Relaxed structures: Pnma ThS2(001) on Pnma ThSe2(001)

1 cell of ThS2(001) on 1 of ThSe2(001), with [010] along [010]; the film is strained by +4.7% and +3.4% in the plane and −3.3% along its normal. The learned potential PET-MAD placed the film on the substrate, for up to three pairs of terminations. DFT then relaxed up to 6 Å on each side of the interface, with the rest of the substrate held and the rest of the film rigid, and the same atoms of each slab alone.

The interface (24 S, 20 Se and 22 Th atoms), relaxed in r2SCAN+rVV10:
66
Lattice="4.4324 0 0 0 7.6107 0 0 0 60.48" pbc="T T F"
Se 3.327 3.442 6.918
Se 1.112 6.498 7.933
Th 1.108 1.973 7.962
Se 3.326 1.009 9.554
Th 3.33 5.761 9.792
Se 1.113 3.664 10.325
Se 1.106 7.392 11.89
Th 3.324 1.916 12.281
Se 3.324 4.873 12.744
Se 1.108 2.737 14.021
Th 1.108 5.694 14.484
Se 3.324 0.219 14.875
Se 3.324 4.024 16.433
Th 1.108 1.889 16.824
Se 1.108 6.543 17.287
Se 3.324 1.068 18.564
Th 3.324 5.722 19.026
Se 1.108 3.587 19.418
Se 1.108 7.392 20.975
Th 3.324 1.916 21.367
Se 3.324 4.873 21.829
Se 1.108 2.737 23.107
Th 1.108 5.694 23.569
Se 3.324 0.219 23.959
Se 3.323 4.019 25.516
Th 1.107 1.88 25.896
Se 1.107 6.533 26.367
Se 3.324 1.05 27.635
Th 3.323 5.712 28.119
Se 1.107 3.571 28.462
S 1.11 7.343 29.95
Th 3.328 1.879 30.417
S 3.325 4.808 30.776
S 1.112 2.741 31.92
Th 1.108 5.669 32.28
S 3.327 0.188 32.709
S 3.33 3.989 34.154
Th 1.114 1.861 34.569
S 1.113 6.53 34.937
S 3.33 0.993 36.083
Th 3.33 5.683 36.459
S 1.114 3.539 36.87
S 1.112 7.348 38.319
Th 3.328 1.885 38.726
S 3.328 4.799 39.105
S 1.111 2.725 40.252
Th 1.112 5.641 40.636
S 3.328 0.179 41.044
S 3.329 3.981 42.484
Th 1.113 1.83 42.892
S 1.113 6.53 43.278
S 3.33 0.993 44.423
Th 3.33 5.683 44.799
S 1.114 3.539 45.21
S 1.112 7.348 46.66
Th 3.328 1.885 47.067
S 3.328 4.799 47.445
S 1.111 2.725 48.593
Th 1.112 5.713 48.89
S 3.327 0.152 49.332
S 3.323 3.927 50.707
Th 1.1 1.888 51.415
S 1.108 6.661 51.498
Th 3.32 5.599 52.783
S 3.321 1.015 52.943
S 1.106 4.059 53.608

The strained slab of Pnma ThS2(001) alone (24 S and 12 Th atoms), relaxed in r2SCAN+rVV10:
36
Lattice="4.4324 0 0 0 7.6107 0 0 0 38.4" pbc="T T F"
S 1.118 0.242 7.393
S 3.335 4.781 8.033
Th 3.335 1.812 8.135
S 1.119 2.847 9.46
Th 1.12 5.699 9.563
S 3.334 0.111 10.219
S 3.334 3.939 11.631
Th 1.119 1.885 12.072
S 1.118 6.506 12.376
S 3.335 0.97 13.522
Th 3.335 5.66 13.898
S 1.119 3.516 14.309
S 1.117 7.325 15.758
Th 3.333 1.861 16.166
S 3.333 4.776 16.544
S 1.117 2.701 17.692
Th 1.117 5.618 18.075
S 3.333 0.155 18.484
S 3.335 3.958 19.923
Th 1.119 1.806 20.331
S 1.118 6.506 20.717
S 3.335 0.97 21.862
Th 3.335 5.66 22.238
S 1.119 3.516 22.649
S 1.117 7.325 24.099
Th 3.333 1.861 24.506
S 3.333 4.776 24.884
S 1.117 2.701 26.032
Th 1.117 5.689 26.329
S 3.333 0.129 26.771
S 3.328 3.903 28.146
Th 1.106 1.864 28.854
S 1.113 6.638 28.937
Th 3.326 5.575 30.223
S 3.327 0.991 30.382
S 1.111 4.035 31.047
